YV2Al4 (I4/mmm)

YV2Al4 was modelled from YNb2Al4 (I4/mmm; itself a constructed crystal) by replacing Nb by V.

We optimised the atoms and lattice with plane-wave r2SCAN in our DFT code, keeping the symmetry. We then ran the hybrid HSE06 (our DFT code) on the result. For comparison we relaxed it with PBEsol (our DFT code).

Computing times, on virtual CPUs of a shared AMD EPYC server
Method | k-points | One run
r2SCAN (our DFT code) | 8×8×8 | 28 s on 1 CPU
PBEsol (our DFT code) | 8×8×8 | 16 s on 1 CPU
mBEEF (VASP) | 8×8×8 | not given
TPSS (VASP) | 8×8×8 | not given
HSE06 (our DFT code) | 7×7×7 | 33 s on 4 CPUs
HSE12s (our DFT code) | 7×7×7 | 33 s on 4 CPUs
PBEsol+DMFT (w2dynamics) | 8×8×8 | not given
One run is the wall time to compute the 7-atom cell from scratch, at fixed geometry with those k-points, plus any analysis of its bands, orbitals and charges, which differs between methods. DMFT's k-points and times are for primitive cells, which can have fewer atoms, and one run covers its bands and all the iterations of its loop.

The resistivity is only the part that phonons cause in a perfect, ordered crystal, by the Boltzmann equation with harmonic phonons and no thermal expansion. In tests, half of 74 compounds measured 1.1 to 2 times r2SCAN's value, or 1.2 to 2.1 times PBEsol's, in part from their defects. A quarter measured more, carbides often several times as much, and a few about a third less than was computed. The mean over directions is the inverse of the mean conductivity, and is near a polycrystal's value. HSE06 tends to make a metal's bands too wide and its moments too large, so a GGA is often nearer to measurement. The density of states is a broadened average over interpolated bands, and can be 20% or more from the value at the Fermi level itself.

Property | r2SCAN | HSE06 | PBEsol
Formation energy (eV/atom) | −0.402 | n/a | −0.351
Volume per atom (Å³) | 16.71 | n/a | 16.46
Resistivity from phonons at 300 K (mean over directions), in μΩ cm | 26.4 | n/a | 29.5
Bulk modulus (GPa) | n/a | n/a | 119
Density of states at E_F (states/eV per atom) | 0.53 | 0.39 | 0.60
Shear modulus (GPa) | n/a | n/a | 86

It has no band gap in r2SCAN, and the states at the Fermi level are mainly V d. It has none in HSE06 or HSE12s either. Dynamical mean-field theory (PBEsol+DMFT in w2dynamics; U = 4.9 eV and J = 0.64 eV on V d) describes the paramagnet at 600 K. Such results depend on U and J. The paramagnet is a Fermi liquid. It has a mass enhancement of 1.3 and no large unscreened d moment.

At 0 K, r2SCAN finds no imaginary vibration in a supercell of 56 atoms.

{"space_group": "I4/mmm (No. 139)", "abc_angstrom": [6.72, 6.72, 5.181], "angles": [90, 90, 90], "sites": [["Al", "8h", 0.3037, 0.3037, 0], ["Y", "2a", 0, 0, 0], ["V", "4d", 0, 0.5, 0.25]]}